Computed properties of RbRh3O6 (C2/m)

This crystal was derived from RbCo3O6 (C2/m; itself a constructed crystal) by replacing Co by Rh.

How was it computed?
We optimised the atoms and lattice with plane-wave PBEsol in VASP, keeping the symmetry. For comparison we relaxed it with the machine-learned potential PET-OMat-S.

Computing times, on virtual CPUs of a shared Intel Xeon server
Method | k-points | One run
PBEsol (VASP) | 8×8×5 | not given
r2SCAN (VASP) | 8×8×5 | not given
HSE06 (VASP) | 5×5×3 | not given
PET-OMat-S | n/a | under 1 s on 1 CPU
PBEsol+DMFT (w2dynamics) | 8×8×6 | 18 min on 8 CPUs
One run is the wall time to compute the 10-atom cell from scratch, at fixed geometry with those k-points, plus any analysis of its bands, orbitals and charges, which differs between methods. DMFT's k-points and times are for primitive cells, which can have fewer atoms, and one run covers its bands and all the iterations of its loop.

The density of states is a broadened average over interpolated bands, and can be 20% or more from the value at the Fermi level itself.

What does the calculation predict?
Formation energy (eV/atom): PBEsol gives −1.052
Volume per atom (Å³): PBEsol gives 15.72, PET-OMat-S gives 16.54
Bulk modulus (GPa): PET-OMat-S gives 52
Density of states at E_F (states/eV per atom): PBEsol gives 0.82

It has no band gap in PBEsol, and the states at the Fermi level are mainly Rh d and O p. In GPAW, PBEsol gives a formation energy of −0.943 eV/atom. Dynamical mean-field theory (PBEsol+DMFT in w2dynamics; U = 4.5 eV and J = 0.67 eV on Rh d; a static U of 8 eV on O p) describes the paramagnet at 600 K. Such results depend on U and J, and some true Mott insulators stay metals. The paramagnet is a Fermi liquid. It has a mass enhancement of 1.2 and no large unscreened d moment.

What is known of its stability?
At 0 K, PET-OMat-S finds no imaginary vibration in a supercell of 80 atoms.

Where are the atoms?
The crystal is monoclinic (C2/m). Its primitive cell in POSCAR format:
RbRh3O6
1.0
0.6245 -2.5746 -4.5867
0.6245 -2.5746 4.5867
-6.6956 0.1709 0
O Rh Rb
6 3 1
Direct
0.2135 0.2135 0.6441
0.7865 0.7865 0.3559
0.8818 0.5491 0.647
0.1182 0.4509 0.353
0.4509 0.1182 0.353
0.5491 0.8818 0.647
0.5 0.5 0.5
0.8324 0.1676 0.5
0.1676 0.8324 0.5
0 0 0